Relaxed structures: P-3m1 TiTe2(0001) on P-6m2 ZrTe(11-20)

4 cells of TiTe2(0001) on 2 of ZrTe(11-20), with [2-1-10] along [1-101]; the film is strained by +2.4% and +0.1% in the plane and −1.1% along its normal. The learned potential PET-MAD placed the film on the substrate, for up to three pairs of terminations. DFT then relaxed up to 6 Å on each side of the interface, with the rest of the substrate held and the rest of the film rigid, and the same atoms of each slab alone.

The interface (30 Te, 8 Ti and 14 Zr atoms), relaxed in r2SCAN+rVV10:
52
Lattice="3.8735 6.5565 0 -3.8735 6.5565 0 0 0 38.4" pbc="T T F"
Te -1.938 4.064 7.179
Te 1.936 4.064 7.179
Zr -0.004 6.012 8.076
Zr -0.004 12.568 8.076
Zr 0.001 3.297 9.398
Te -1.938 7.626 9.435
Te 1.936 7.626 9.435
Zr 0.001 9.854 9.398
Te -1.937 4.335 11.323
Te 1.936 4.335 11.323
Zr 0 6.511 11.341
Zr 0 13.068 11.341
Zr 0 3.278 13.228
Te -1.937 7.649 13.228
Te 1.937 7.649 13.228
Zr 0 9.835 13.228
Te -1.937 4.404 15.08
Te 1.937 4.404 15.08
Zr 0 0.025 15.154
Zr 0 6.582 15.154
Zr 0 3.285 16.922
Zr 0 9.842 16.922
Te -1.937 7.596 17.157
Te 1.937 7.596 17.157
Te -1.937 4.248 18.796
Te 1.937 4.248 18.796
Zr 0 6.412 19.141
Zr 0 12.968 19.141
Te -1.937 7.712 21.144
Te 1.937 7.712 21.144
Te 0 4.404 21.521
Te 0 10.961 21.521
Ti 0 0.079 23.032
Ti 0 6.635 23.032
Ti -1.937 3.37 23.148
Ti 1.937 3.37 23.149
Te 0 2.238 24.738
Te -1.937 5.588 24.73
Te 1.937 5.588 24.73
Te 0 8.795 24.738
Te 0 4.5 27.955
Te -1.936 7.779 27.955
Te 1.937 7.778 27.955
Te 0 11.057 27.955
Ti -0.004 0.131 29.64
Ti -1.941 3.409 29.64
Ti 1.933 3.409 29.64
Ti -0.004 6.688 29.64
Te -0.001 2.336 31.331
Te -1.938 5.614 31.331
Te 1.936 5.614 31.331
Te -0.001 8.892 31.331

The slab of P-6m2 ZrTe(11-20) alone (14 Te and 14 Zr atoms), relaxed in r2SCAN+rVV10:
28
Lattice="3.8735 6.5565 0 -3.8735 6.5565 0 0 0 25.6" pbc="T T F"
Te -1.938 4.064 6.755
Te 1.936 4.064 6.755
Zr -0.004 6.012 7.652
Zr -0.004 12.568 7.652
Zr 0.001 3.297 8.974
Te -1.938 7.626 9.01
Te 1.936 7.626 9.01
Zr 0.001 9.854 8.974
Te -1.937 4.335 10.898
Te 1.936 4.335 10.898
Zr 0 6.511 10.916
Zr 0 13.068 10.916
Zr 0 3.278 12.803
Te -1.937 7.649 12.803
Te 1.937 7.649 12.803
Zr 0 9.835 12.803
Te -1.937 4.355 14.691
Te 1.936 4.355 14.691
Zr -0.001 6.546 14.708
Zr -0.001 13.102 14.708
Zr -0.001 3.317 16.622
Te -1.938 7.675 16.606
Te 1.936 7.675 16.606
Zr -0.001 9.874 16.622
Zr -0.001 6.05 17.932
Zr -0.001 12.606 17.932
Te -1.938 4.104 18.832
Te 1.936 4.104 18.832

The strained slab of P-3m1 TiTe2(0001) alone (16 Te and 8 Ti atoms), relaxed in r2SCAN+rVV10:
24
Lattice="3.8735 6.5565 0 -3.8735 6.5565 0 0 0 23.04" pbc="T T F"
Te 0.001 4.459 6.54
Te -1.937 7.736 6.541
Te 1.936 7.736 6.54
Te 0 11.016 6.54
Ti 0.002 0.102 8.232
Ti -1.937 3.379 8.23
Ti 1.935 3.382 8.23
Ti 0 6.659 8.232
Te 0 2.295 9.902
Te -1.937 5.571 9.902
Te 1.936 5.571 9.902
Te 0.001 8.851 9.902
Te 0.002 4.508 13.084
Te -1.935 7.787 13.084
Te 1.939 7.787 13.084
Te 0.002 11.065 13.084
Ti -0.002 0.139 14.769
Ti -1.939 3.418 14.769
Ti 1.935 3.418 14.769
Ti -0.002 6.696 14.769
Te 0.001 2.344 16.46
Te -1.936 5.622 16.46
Te 1.938 5.622 16.46
Te 0.001 8.9 16.46
